Relaxed structures: Ni5AlSe2

Biaxial strain was applied to Ni5AlSe2 in the (001) plane. Positive strain is tensile. Indices refer to the conventional cell of the ordered crystal (I4/mmm). The atoms and the rest of the lattice relaxed, so that the only stress is the imposed one.

Ni5AlSe2 (I4/mmm), relaxed in rev-vdW-DF2 (VASP):
{"group": "I4/mmm", "cell": {"a": 3.57, "c": 18.213}, "sites": [["Al", "2b", 0, 0, 0.5], ["Ni", "2a", 0, 0, 0], ["Ni", "8g", 0, 0.5, 0.097], ["Se", "4e", 0, 0, 0.179]]}

Ni5AlSe2 (I4/mmm), relaxed in LDA (Quantum ESPRESSO):
{"group": "I4/mmm", "cell": {"a": 3.501, "c": 17.813}, "sites": [["Al", "2b", 0, 0, 0.5], ["Ni", "2a", 0, 0, 0], ["Ni", "8g", 0, 0.5, 0.0978], ["Se", "4e", 0, 0, 0.1801]]}

Ni5AlSe2 (I4/mmm), +0.75% biaxial strain in the (001) plane, relaxed in r2SCAN+D3(BJ) (VASP):
{"group": "I4/mmm", "cell": {"a": 3.564, "c": 17.984}, "sites": [["Al", "2b", 0, 0, 0.5], ["Ni", "2a", 0, 0, 0], ["Ni", "8g", 0, 0.5, 0.0966], ["Se", "4e", 0, 0, 0.1776]]}

Ni5AlSe2 (I4/mmm), +0.75% biaxial strain in the (001) plane, relaxed in rev-vdW-DF2 (VASP):
{"group": "I4/mmm", "cell": {"a": 3.597, "c": 18.059}, "sites": [["Al", "2b", 0, 0, 0.5], ["Ni", "2a", 0, 0, 0], ["Ni", "8g", 0, 0.5, 0.0969], ["Se", "4e", 0, 0, 0.1789]]}

Ni5AlSe2 (I4/mmm), +0.75% biaxial strain in the (001) plane, relaxed in r2SCAN+rVV10 (VASP):
{"group": "I4/mmm", "cell": {"a": 3.572, "c": 18.115}, "sites": [["Al", "2b", 0, 0, 0.5], ["Ni", "2a", 0, 0, 0], ["Ni", "8g", 0, 0.5, 0.096], ["Se", "4e", 0, 0, 0.1766]]}

Ni5AlSe2 (I4/mmm), +1.5% biaxial strain in the (001) plane, relaxed in r2SCAN+D3(BJ) (VASP):
{"group": "I4/mmm", "cell": {"a": 3.591, "c": 17.826}, "sites": [["Al", "2b", 0, 0, 0.5], ["Ni", "2a", 0, 0, 0], ["Ni", "8g", 0, 0.5, 0.0963], ["Se", "4e", 0, 0, 0.1773]]}

Ni5AlSe2 (I4/mmm), +1.5% biaxial strain in the (001) plane, relaxed in rev-vdW-DF2 (VASP):
{"group": "I4/mmm", "cell": {"a": 3.624, "c": 17.902}, "sites": [["Al", "2b", 0, 0, 0.5], ["Ni", "2a", 0, 0, 0], ["Ni", "8g", 0, 0.5, 0.0968], ["Se", "4e", 0, 0, 0.1786]]}

Ni5AlSe2 (I4/mmm), +1.5% biaxial strain in the (001) plane, relaxed in r2SCAN+rVV10 (VASP):
{"group": "I4/mmm", "cell": {"a": 3.598, "c": 17.951}, "sites": [["Al", "2b", 0, 0, 0.5], ["Ni", "2a", 0, 0, 0], ["Ni", "8g", 0, 0.5, 0.0958], ["Se", "4e", 0, 0, 0.1764]]}

Ni5AlSe2 (I4/mmm), +2.25% biaxial strain in the (001) plane, relaxed in r2SCAN+D3(BJ) (VASP):
{"group": "I4/mmm", "cell": {"a": 3.617, "c": 17.68}, "sites": [["Al", "2b", 0, 0, 0.5], ["Ni", "2a", 0, 0, 0], ["Ni", "8g", 0, 0.5, 0.0961], ["Se", "4e", 0, 0, 0.177]]}

Ni5AlSe2 (I4/mmm), +2.25% biaxial strain in the (001) plane, relaxed in rev-vdW-DF2 (VASP):
{"group": "I4/mmm", "cell": {"a": 3.65, "c": 17.756}, "sites": [["Al", "2b", 0, 0, 0.5], ["Ni", "2a", 0, 0, 0], ["Ni", "8g", 0, 0.5, 0.0965], ["Se", "4e", 0, 0, 0.1783]]}

Ni5AlSe2 (I4/mmm), +2.25% biaxial strain in the (001) plane, relaxed in LDA (Quantum ESPRESSO):
{"group": "I4/mmm", "cell": {"a": 3.58, "c": 17.374}, "sites": [["Al", "2b", 0, 0, 0.5], ["Ni", "2a", 0, 0, 0], ["Ni", "8g", 0, 0.5, 0.0974], ["Se", "4e", 0, 0, 0.1793]]}

Ni5AlSe2 (I4/mmm), +2.25% biaxial strain in the (001) plane, relaxed in r2SCAN+rVV10 (VASP):
{"group": "I4/mmm", "cell": {"a": 3.625, "c": 17.814}, "sites": [["Al", "2b", 0, 0, 0.5], ["Ni", "2a", 0, 0, 0], ["Ni", "8g", 0, 0.5, 0.0955], ["Se", "4e", 0, 0, 0.1759]]}

Ni5AlSe2 (I4/mmm), +2.25% biaxial strain in the (001) plane, other dimensions held, relaxed in r2SCAN+D3(BJ) (VASP):
{"group": "I4/mmm", "cell": {"a": 3.617, "c": 18.129}, "sites": [["Al", "2b", 0, 0, 0.5], ["Ni", "2a", 0, 0, 0], ["Ni", "8g", 0, 0.5, 0.0942], ["Se", "4e", 0, 0, 0.1734]]}

Ni5AlSe2 (I4/mmm), +2.25% biaxial strain in the (001) plane, other dimensions held, relaxed in rev-vdW-DF2 (VASP):
{"group": "I4/mmm", "cell": {"a": 3.65, "c": 18.213}, "sites": [["Al", "2b", 0, 0, 0.5], ["Ni", "2a", 0, 0, 0], ["Ni", "8g", 0, 0.5, 0.0945], ["Se", "4e", 0, 0, 0.1744]]}

Ni5AlSe2 (I4/mmm), +2.25% biaxial strain in the (001) plane, other dimensions held, relaxed in r2SCAN+rVV10 (VASP):
{"group": "I4/mmm", "cell": {"a": 3.625, "c": 18.272}, "sites": [["Al", "2b", 0, 0, 0.5], ["Ni", "2a", 0, 0, 0], ["Ni", "8g", 0, 0.5, 0.0936], ["Se", "4e", 0, 0, 0.1723]]}
